Relaxed structures: P63mc BeO(11-20) on Fm-3m NaF(100)

1 cell of BeO(11-20) on 2 of NaF(100), with [1-100] along [001]; the film is strained by +4.1% and −2.4% in the plane and +0.1% along its normal. The learned potential PET-MAD placed the film on the substrate, for up to three pairs of terminations. DFT then relaxed up to 6 Å on each side of the interface, with the rest of the substrate held and the rest of the film rigid, and the same atoms of each slab alone.

The interface (24 Be, 16 F, 16 Na and 24 O atoms), relaxed in r2SCAN+rVV10:
80
Lattice="3.2144 3.2144 0 -3.2144 3.2144 0 0 0 46.08" pbc="T T F"
F -3.212 3.213 6.726
F 0.002 3.213 6.726
Na -1.607 4.819 6.762
Na 1.608 4.819 6.762
F -1.6 1.611 9.042
Na -3.209 3.217 9.036
Na 0.006 3.217 9.036
F -1.6 4.825 9.042
F 0 0 11.33
Na -1.607 1.607 11.33
Na 1.607 1.607 11.33
F 0 3.214 11.33
Na 0 0 13.603
F -1.607 1.607 13.603
F 1.607 1.607 13.603
Na 0 3.214 13.603
F 0 0 15.876
Na -1.607 1.607 15.876
Na 1.607 1.607 15.876
F 0 3.214 15.876
F -1.602 1.611 18.162
Na -3.212 3.215 18.157
Na 0.005 3.218 18.156
F -1.605 4.822 18.163
F -3.21 3.214 20.43
F 0.012 3.223 20.43
Na -1.593 1.617 20.454
Na -1.606 4.82 20.456
Na 3.18 3.198 22.681
Na 0.032 3.267 22.68
F -1.585 1.598 22.788
F -1.58 4.819 22.8
O 0.028 2.627 24.743
O -2.607 3.206 24.743
Be 1.09 1.474 24.783
Be -1.454 2.147 24.789
Be 2.837 3.08 25.995
Be 0.155 3.612 25.995
O 1.627 4.284 25.985
O -1.049 4.823 25.984
Be 1.224 1.476 27.359
Be -1.456 2.011 27.36
O 0.024 2.687 27.366
O -2.667 3.21 27.366
Be 2.833 3.082 28.701
Be 0.152 3.616 28.701
O 1.633 4.293 28.696
O -1.058 4.816 28.696
Be 1.228 1.474 30.044
Be -1.453 2.009 30.043
O 0.026 2.686 30.044
O -2.667 3.209 30.044
Be 2.835 3.082 31.39
Be 0.154 3.616 31.39
O 1.634 4.293 31.39
O -1.06 4.816 31.39
Be 1.228 1.474 32.736
Be -1.453 2.009 32.736
O 0.026 2.686 32.736
O -2.667 3.209 32.736
Be 2.835 3.082 34.083
Be 0.154 3.616 34.082
O 1.634 4.293 34.083
O -1.06 4.816 34.083
Be 1.228 1.474 35.429
Be -1.453 2.009 35.429
O 0.026 2.686 35.429
O -2.667 3.209 35.429
Be 2.828 3.081 36.751
Be 0.153 3.622 36.75
O 1.637 4.297 36.767
O -1.062 4.813 36.767
O 0.027 2.686 38.126
O -2.664 3.208 38.127
Be 1.219 1.462 38.155
Be -1.441 2.015 38.154
Be 2.623 3.06 39.241
Be 0.176 3.829 39.237
O 1.645 4.233 39.417
O -0.997 4.804 39.416

The strained slab of P63mc BeO(11-20) alone (24 Be and 24 O atoms), relaxed in r2SCAN+rVV10:
48
Lattice="3.2144 3.2144 0 -3.2144 3.2144 0 0 0 28" pbc="T T F"
O 0.04 2.626 6.637
O -2.599 3.2 6.638
Be 1.02 1.456 6.809
Be -1.429 2.221 6.809
Be 2.833 3.07 7.894
Be 0.171 3.622 7.894
O 1.636 4.296 7.928
O -1.055 4.819 7.928
Be 1.228 1.477 9.305
Be -1.451 2.013 9.305
O 0.03 2.692 9.293
O -2.666 3.21 9.292
Be 2.837 3.085 10.631
Be 0.156 3.618 10.631
O 1.637 4.294 10.635
O -1.054 4.818 10.635
Be 1.231 1.477 11.978
Be -1.45 2.011 11.977
O 0.029 2.688 11.977
O -2.664 3.211 11.977
Be 2.838 3.084 13.324
Be 0.157 3.619 13.323
O 1.637 4.296 13.324
O -1.057 4.818 13.324
Be 1.231 1.477 14.67
Be -1.45 2.011 14.67
O 0.029 2.688 14.67
O -2.664 3.211 14.67
Be 2.838 3.084 16.017
Be 0.157 3.619 16.016
O 1.637 4.296 16.016
O -1.057 4.818 16.016
Be 1.231 1.477 17.363
Be -1.45 2.011 17.362
O 0.029 2.688 17.362
O -2.664 3.211 17.362
Be 2.831 3.084 18.685
Be 0.156 3.625 18.684
O 1.64 4.299 18.7
O -1.059 4.815 18.701
Be 1.221 1.464 20.089
Be -1.438 2.018 20.087
O 0.03 2.688 20.059
O -2.661 3.211 20.061
Be 2.626 3.062 21.175
Be 0.179 3.832 21.17
O -0.994 4.806 21.349
O 1.648 4.235 21.35
